Relaxed point defects in NiO2 (P-3m1)

Each is one defect in a periodic cell, named by the atoms that it adds and removes. Nearby atoms may have rearranged, and its site needn't be the most stable one. Unless it was free, the lattice is the bulk crystal's, which may come from another functional.

N in place of one O atom (NNi24O47, charge +1), loosely relaxed in HSE06:
72
Lattice="-8.3156 -4.801 0 0 -9.6021 0 -5.5438 0 8.6697" pbc="T T T"
Ni -8.323 -9.593 0.046
Ni -5.54 -9.588 0.03
Ni -2.781 -9.596 0.049
Ni -6.936 -7.21 0.031
Ni -4.177 -7.19 0.03
Ni -5.549 -4.795 0.047
Ni -2.79 -4.787 0.029
Ni -4.152 -2.39 0.029
Ni -1.394 -2.409 0.031
Ni -6.898 -11.976 0.072
Ni -1.432 -7.175 0.073
Ni -8.322 -4.837 0.077
N -8.323 -12.794 0.84
O -6.917 -10.381 0.971
O -4.159 -10.393 0.956
O -8.323 -8.004 0.957
O -5.55 -7.996 0.955
O -2.803 -7.984 0.976
O -6.932 -5.622 0.975
O -4.171 -5.591 0.955
O -1.414 -5.579 0.972
O -5.527 -3.183 0.974
O -2.78 -3.195 0.955
O -1.396 -0.82 0.976
O -9.681 -13.604 3.378
O -8.309 -11.221 3.375
O -5.534 -11.207 3.396
O -9.697 -8.807 3.397
O -6.92 -8.806 3.396
O -4.15 -8.806 3.397
O -8.308 -6.41 3.397
O -5.537 -6.408 3.397
O -2.766 -6.405 3.398
O -6.933 -4.002 3.377
O -4.15 -4.005 3.399
O -2.763 -1.608 3.397
Ni -9.695 -12.008 4.313
Ni -8.308 -9.606 4.312
Ni -5.536 -9.606 4.322
Ni -9.695 -7.208 4.323
Ni -6.922 -7.207 4.323
Ni -4.151 -7.206 4.324
Ni -8.307 -4.808 4.314
Ni -5.535 -4.807 4.314
Ni -2.765 -4.805 4.325
Ni -6.922 -2.406 4.312
Ni -4.149 -2.406 4.323
Ni -2.767 -0.006 4.313
O -11.077 -12.808 5.241
O -9.692 -10.41 5.24
O -6.924 -10.411 5.239
O -11.081 -8.006 5.249
O -8.307 -8.016 5.245
O -5.537 -8.006 5.249
O -9.691 -5.602 5.241
O -6.924 -5.602 5.243
O -4.16 -5.601 5.247
O -8.309 -3.206 5.238
O -5.541 -3.204 5.24
O -4.143 -0.798 5.245
O -12.494 -13.591 7.819
O -11.077 -11.188 7.772
O -8.315 -11.189 7.781
O -12.483 -8.806 7.778
O -9.698 -8.796 7.78
O -6.922 -8.789 7.821
O -11.1 -6.389 7.78
O -8.341 -6.387 7.772
O -5.551 -6.412 7.819
O -9.717 -3.994 7.778
O -6.933 -4.004 7.777
O -5.55 -1.613 7.776

N in place of one O atom (NNi24O47, atomic moments summing to 0.8 μB), loosely relaxed in HSE06:
72
Lattice="-8.3156 -4.801 0 0 -9.6021 0 -5.5438 0 8.6697" pbc="T T T"
Ni -6.911 -11.994 0.015
Ni -8.319 -9.61 0.009
Ni -5.539 -9.603 0.001
Ni -2.775 -9.608 0.01
Ni -6.934 -7.216 0.002
Ni -4.169 -7.202 0.002
Ni -1.411 -7.193 0.014
Ni -8.319 -4.833 0.016
Ni -5.548 -4.807 0.01
Ni -2.783 -4.802 0.001
Ni -4.153 -2.4 0.002
Ni -1.388 -2.415 0.002
N -8.319 -12.807 0.84
O -6.922 -10.397 0.934
O -4.158 -10.404 0.928
O -8.319 -8.013 0.927
O -5.548 -8.007 0.932
O -2.789 -8 0.933
O -6.931 -5.622 0.936
O -4.165 -5.603 0.928
O -1.401 -5.596 0.934
O -5.534 -3.2 0.933
O -2.776 -3.206 0.932
O -1.392 -0.82 0.935
O -9.693 -13.606 3.397
O -8.313 -11.215 3.397
O -5.541 -11.208 3.403
O -9.7 -8.808 3.403
O -6.926 -8.808 3.403
O -4.155 -8.807 3.402
O -8.313 -6.408 3.404
O -5.541 -6.408 3.402
O -2.769 -6.408 3.404
O -6.933 -4.004 3.397
O -4.155 -4.006 3.404
O -2.769 -1.607 3.403
Ni -9.699 -12.008 4.327
Ni -8.314 -9.608 4.323
Ni -5.54 -9.607 4.326
Ni -9.699 -7.208 4.327
Ni -6.926 -7.207 4.327
Ni -4.156 -7.207 4.327
Ni -8.313 -4.807 4.326
Ni -5.542 -4.807 4.323
Ni -2.769 -4.807 4.327
Ni -6.927 -2.406 4.327
Ni -4.156 -2.406 4.327
Ni -2.77 -0.005 4.322
O -11.086 -12.808 5.249
O -9.698 -10.407 5.249
O -6.928 -10.407 5.249
O -8.313 -8.011 5.249
O -9.701 -5.605 5.248
O -6.928 -5.606 5.25
O -4.16 -5.604 5.25
O -5.543 -3.207 5.249
O -4.152 -0.802 5.249
O -11.086 -8.007 5.251
O -5.542 -8.007 5.251
O -8.314 -3.206 5.251
O -11.056 -11.19 7.733
O -8.311 -11.205 7.748
O -12.475 -8.816 7.747
O -9.697 -8.803 7.748
O -11.097 -6.404 7.748
O -8.353 -6.388 7.734
O -9.712 -4.003 7.749
O -6.933 -4.015 7.747
O -5.546 -1.644 7.734
O -12.482 -13.606 7.768
O -6.927 -8.805 7.768
O -5.546 -6.414 7.765

N in place of one O atom (NNi24O47, charge -1), loosely relaxed in HSE06:
72
Lattice="-8.3156 -4.801 0 0 -9.6021 0 -5.5438 0 8.6697" pbc="T T T"
Ni -4.155 -11.995 0.002
Ni -5.537 -9.603 0.002
Ni -2.766 -9.598 0.003
Ni -6.937 -7.209 0.001
Ni -4.162 -7.193 0.002
Ni -5.552 -4.797 0.003
Ni -2.782 -4.803 0.002
Ni -0.002 -4.81 0.002
Ni -1.382 -2.407 0.001
N -8.319 -12.802 0.943
O -6.927 -10.399 0.926
O -4.152 -10.397 0.929
O -8.318 -8.01 0.929
O -5.545 -8.001 0.939
O -2.779 -7.999 0.926
O -6.932 -5.607 0.924
O -4.168 -5.596 0.93
O -1.393 -5.597 0.927
O -5.54 -3.197 0.925
O -2.774 -3.201 0.939
O -1.387 -0.806 0.925
O -9.702 -13.605 3.408
O -8.313 -11.202 3.408
O -5.541 -11.203 3.412
O -9.701 -8.802 3.413
O -6.927 -8.801 3.412
O -4.159 -8.802 3.412
O -8.315 -6.404 3.411
O -5.542 -6.404 3.412
O -2.772 -6.401 3.411
O -6.926 -4.004 3.41
O -4.155 -4.002 3.414
O -2.772 -1.602 3.414
Ni -9.7 -12.003 4.331
Ni -11.086 -9.603 4.336
Ni -8.314 -9.602 4.333
Ni -5.543 -9.602 4.335
Ni -9.701 -7.202 4.336
Ni -6.929 -7.202 4.335
Ni -4.158 -7.202 4.335
Ni -8.315 -4.802 4.331
Ni -5.542 -4.803 4.335
Ni -6.928 -2.402 4.332
Ni -4.158 -2.402 4.337
Ni -2.773 -0.001 4.333
O -11.085 -12.803 5.255
O -9.698 -10.403 5.254
O -6.931 -10.404 5.256
O -11.087 -8.002 5.26
O -8.315 -8.001 5.258
O -5.544 -8.002 5.259
O -9.703 -5.598 5.254
O -6.931 -5.601 5.256
O -4.156 -5.602 5.259
O -8.316 -3.201 5.253
O -5.546 -3.203 5.256
O -4.159 -0.8 5.259
O -11.024 -11.167 7.719
O -8.304 -11.201 7.746
O -12.47 -8.815 7.747
O -9.695 -8.792 7.747
O -11.101 -6.401 7.747
O -8.38 -6.366 7.719
O -9.71 -3.992 7.747
O -6.936 -4.013 7.747
O -5.544 -1.676 7.717
O -12.483 -13.598 7.751
O -6.922 -8.796 7.751
O -5.545 -6.413 7.751
Ni -12.485 -12.008 8.665
Ni -5.545 -9.591 8.665
Ni -6.923 -7.206 8.666
